Relaxed point defects in ZnGeN2 (Pna21)

Each is one defect in a periodic cell, named by the atoms that it adds and removes. Nearby atoms may have rearranged, and its site needn't be the most stable one. Unless it was free, the lattice is the bulk crystal's, which may come from another functional.

N in place of one Zn atom (Ge16N33Zn15, charge +2, atomic moments summing to 0.8 μB), loosely relaxed in r2SCAN:
64
Lattice="-5.4466 -6.4244 5.1876 5.4466 -6.4244 5.1876 -5.4466 6.4244 5.1876" pbc="T T T"
N 0.526 -2.334 2.018
Ge -0.423 -0.834 2.587
N -0.362 -0.738 4.454
N -3.285 -5.534 4.622
N -0.635 -4.078 4.646
N -3.379 -2.327 4.641
N -3.214 0.937 4.604
N 2.134 -5.519 4.65
Ge -5.079 -5.646 5.175
Ge 0.363 -5.624 5.185
Ge 3.157 -4.028 5.176
Zn 0.456 -2.43 5.196
Zn -2.198 -0.681 5.208
Ge -2.264 2.446 5.181
Zn -4.986 3.984 5.179
Ge -2.405 -4.042 5.25
N -4.681 -1.978 5.267
Ge -4.936 0.863 5.252
N -4.791 -2.123 6.703
N -5.067 -5.744 7.049
N 3.094 -3.913 7.049
N -2.344 2.503 7.039
N 0.342 -5.758 7.082
N -2.37 -3.945 7.085
N -5.061 0.793 7.091
N 0.493 -8.801 7.173
N 3.223 -7.325 7.248
N 0.527 -2.34 7.222
N -2.17 -0.848 7.207
N -2.17 -7.32 7.28
Zn -5.972 -4.14 7.738
Ge -3.071 -2.373 7.712
Ge -5.893 -0.725 7.697
Ge -3.148 -8.85 7.786
Ge 2.224 -8.799 7.765
Ge -0.39 -7.317 7.786
Zn -3.19 -5.644 7.801
Zn 2.254 -5.606 7.761
Zn -0.448 -4.033 7.776
Ge -0.395 -0.814 7.794
Zn -3.151 0.834 7.823
Zn -5.935 2.456 7.81
N -3.094 -8.932 9.647
N -3.127 -2.502 9.578
N -5.811 -0.746 9.567
N -8.527 -2.474 9.654
N -0.389 -0.779 9.661
N -0.578 -10.629 9.769
N -0.04 -7.364 9.832
N -3.212 -5.566 9.83
N -0.546 -4.179 9.802
N -5.937 -4.114 9.752
Zn -5.003 -2.423 10.329
Zn -2.295 -7.286 10.39
Ge -5.007 -5.64 10.372
Ge -2.323 -4.016 10.375
Zn -7.706 -0.795 10.377
Zn -2.305 -0.795 10.357
N -5.069 -5.723 12.231
N -2.387 -3.89 12.275
N -2.208 -7.309 12.383
Ge -3.145 -8.831 12.975
Zn -3.195 -5.611 12.969
Zn -5.918 -4.063 13.002

N in place of one Ge atom (Ge15N33Zn16, charge +1), loosely relaxed in r2SCAN:
64
Lattice="-5.4466 -6.4244 5.1876 5.4466 -6.4244 5.1876 -5.4466 6.4244 5.1876" pbc="T T T"
N 0.541 -2.344 2.022
Ge -0.408 -0.804 2.466
N -0.317 -0.695 4.354
N -3.104 -2.472 4.457
N 2.153 -5.548 4.612
N -0.637 -4.136 4.634
N -3.237 0.882 4.635
N -3.605 -5.552 4.694
N -5.053 -5.625 5.153
Ge 0.371 -5.623 5.2
Ge 3.183 -4.118 5.209
Ge -2.43 -4.015 5.217
Zn -4.979 -2.43 5.196
Zn 0.444 -2.42 5.166
Zn -2.215 -0.797 5.176
Ge -5.023 0.81 5.192
Ge -2.278 2.401 5.173
Zn -4.957 4.052 5.188
N -5.09 -5.69 6.73
N 0.354 -5.698 7.068
N -2.384 -3.91 7.069
N 3.096 -3.94 7.057
N -5.089 0.727 7.061
N -2.313 2.488 7.053
N 0.505 -8.745 7.226
N -2.219 -7.316 7.217
N 3.242 -7.315 7.196
N -4.917 -2.289 7.218
N 0.512 -2.278 7.244
N -2.156 -0.869 7.251
Zn -3.212 -5.619 7.704
Zn -5.874 -4.018 7.689
Ge -3.124 -8.855 7.784
Ge 2.291 -8.824 7.773
Ge -0.438 -7.222 7.787
Zn 2.254 -5.628 7.794
Zn -0.472 -3.995 7.776
Ge -3.14 -2.373 7.799
Ge -5.89 -0.787 7.787
Ge -0.378 -0.717 7.809
Zn -3.192 0.813 7.765
Zn -5.929 2.409 7.786
N -8.539 -2.511 9.636
N -3.019 -8.99 9.659
N -0.373 -7.151 9.659
N -5.955 -4.101 9.737
N -3.059 -2.456 9.666
N -5.893 -0.707 9.663
N -3.24 -5.518 9.75
N -0.514 -4.075 9.815
N -0.243 -0.443 9.775
N -0.364 -10.793 9.886
Ge -5.01 -5.605 10.317
Zn -2.277 -7.224 10.369
Ge -2.298 -4.011 10.372
Zn -5.001 -2.397 10.366
Zn -7.809 -0.799 10.382
Zn -2.248 -0.755 10.374
N -5.075 -5.678 12.179
N -2.383 -3.94 12.251
N -2.225 -7.293 12.415
Ge -3.142 -8.833 12.959
Zn -3.238 -5.616 12.983
Zn -5.863 -4.038 12.992

Zn in place of one N atom (Ge16N31Zn17, charge +1), loosely relaxed in r2SCAN:
64
Lattice="-5.4466 -6.4244 5.1876 5.4466 -6.4244 5.1876 -5.4466 6.4244 5.1876" pbc="T T T"
N 0.545 -2.33 2.029
Ge -0.385 -0.848 2.619
N -2.994 -2.482 4.429
N -0.345 -0.699 4.478
N 2.233 -5.516 4.625
N -0.479 -4.083 4.599
N -3.233 0.899 4.645
N -3.245 -5.485 4.657
Ge -5 -5.609 5.222
Ge 0.449 -5.597 5.168
Ge -2.232 -4.017 5.21
Ge 3.13 -3.992 5.198
Zn 0.468 -2.399 5.21
Zn -2.238 -0.789 5.223
Ge -5.014 0.815 5.217
Ge -2.328 2.431 5.237
Zn -4.986 4.026 5.19
Zn -5.157 -2.616 6.906
N 0.431 -5.702 7.033
N -5.056 -5.723 7.09
N -2.142 -4.035 7.066
N 3.063 -3.876 7.07
N -5.096 0.721 7.075
N -2.384 2.485 7.096
N -2.211 -7.316 7.214
N 3.296 -7.271 7.204
N 0.524 -2.304 7.229
N -2.173 -0.925 7.234
N 0.543 -8.72 7.268
Ge 2.378 -8.799 7.729
Ge -0.442 -7.165 7.73
Ge -3.139 -8.825 7.807
Zn -3.145 -5.604 7.796
Zn 2.246 -5.643 7.807
Zn -0.333 -4.017 7.818
Ge -3.024 -2.537 7.751
Ge -0.413 -0.795 7.801
Ge -6.072 -0.734 7.779
Zn -3.196 0.74 7.787
Zn -5.889 2.413 7.778
Zn -6.216 -4.448 7.988
N -0.393 -7.091 9.619
N -3.073 -8.892 9.67
Zn 0.506 -8.82 9.74
N -8.528 -2.476 9.67
N -3.046 -2.492 9.656
N -5.834 -0.678 9.667
N -0.338 -0.685 9.667
N -3.246 -5.508 9.812
N -0.495 -4.099 9.829
N -0.507 -10.493 9.89
N -5.977 -4.09 9.871
Zn -4.961 -2.37 10.333
Zn -2.282 -7.192 10.409
Ge -4.999 -5.615 10.414
Ge -2.276 -4.015 10.379
Zn -7.724 -0.773 10.385
Zn -2.24 -0.79 10.351
N -2.334 -3.916 12.238
N -5.135 -5.669 12.264
N -2.417 -7.155 12.434
Zn -5.944 -4.004 12.934
Ge -3.169 -8.756 12.998
Zn -3.278 -5.498 13.02

Zn in place of one Ge atom (Ge15N32Zn17, charge -1, atomic moments summing to 0.8 μB), relaxed in r2SCAN:
64
Lattice="-5.4466 -6.4244 5.1876 5.4466 -6.4244 5.1876 -5.4466 6.4244 5.1876" pbc="T T T"
N 0.517 -2.314 2.03
Ge -0.417 -0.777 2.61
N -3.085 -2.495 4.46
N -0.38 -0.73 4.49
N -3.134 -5.526 4.571
N 2.204 -5.535 4.623
N -0.488 -4.088 4.619
N -3.252 0.899 4.619
Zn -5.009 -5.643 5.201
Ge 0.428 -5.615 5.185
Ge -2.285 -4.025 5.174
Ge 3.159 -4.016 5.185
Zn -4.991 -2.431 5.18
Zn 0.461 -2.405 5.188
Zn -2.272 -0.804 5.184
Ge -5.027 0.807 5.188
Ge -2.306 2.412 5.191
Zn -5.004 4.034 5.184
N -2.349 -3.92 7.05
N 0.361 -5.709 7.053
N 3.082 -3.929 7.058
N -5.087 0.718 7.055
N -2.372 2.495 7.055
N 0.525 -8.742 7.208
N -2.198 -7.32 7.215
N 3.243 -7.314 7.222
N -5.079 -5.696 7.16
N -4.929 -2.317 7.215
N 0.529 -2.327 7.199
N -2.218 -0.892 7.198
Ge -3.155 -8.828 7.778
Ge 2.301 -8.829 7.78
Ge -0.423 -7.233 7.779
Zn -3.201 -5.613 7.765
Zn 2.267 -5.624 7.773
Zn -5.901 -4.026 7.774
Zn -0.459 -4.008 7.776
Ge -3.15 -2.407 7.777
Ge -5.873 -0.806 7.779
Ge -0.438 -0.822 7.796
Zn -3.182 0.797 7.781
Zn -5.909 2.419 7.776
N -3.099 -8.915 9.647
N -0.362 -7.137 9.648
N -3.109 -2.505 9.645
N -0.418 -0.797 9.616
N -5.805 -0.716 9.648
N -8.537 -2.489 9.651
N -0.555 -10.439 9.763
N -3.245 -5.536 9.821
N -5.979 -4.1 9.826
N -0.528 -4.111 9.806
Zn -2.265 -7.226 10.367
Ge -5.03 -5.625 10.374
Ge -2.306 -4.017 10.371
Zn -4.993 -2.414 10.371
Zn -7.723 -0.781 10.371
Zn -2.241 -0.804 10.372
N -5.088 -5.719 12.24
N -2.357 -3.92 12.235
N -2.199 -7.323 12.395
Ge -3.151 -8.832 12.968
Zn -3.194 -5.619 12.975
Zn -5.907 -4.032 12.976
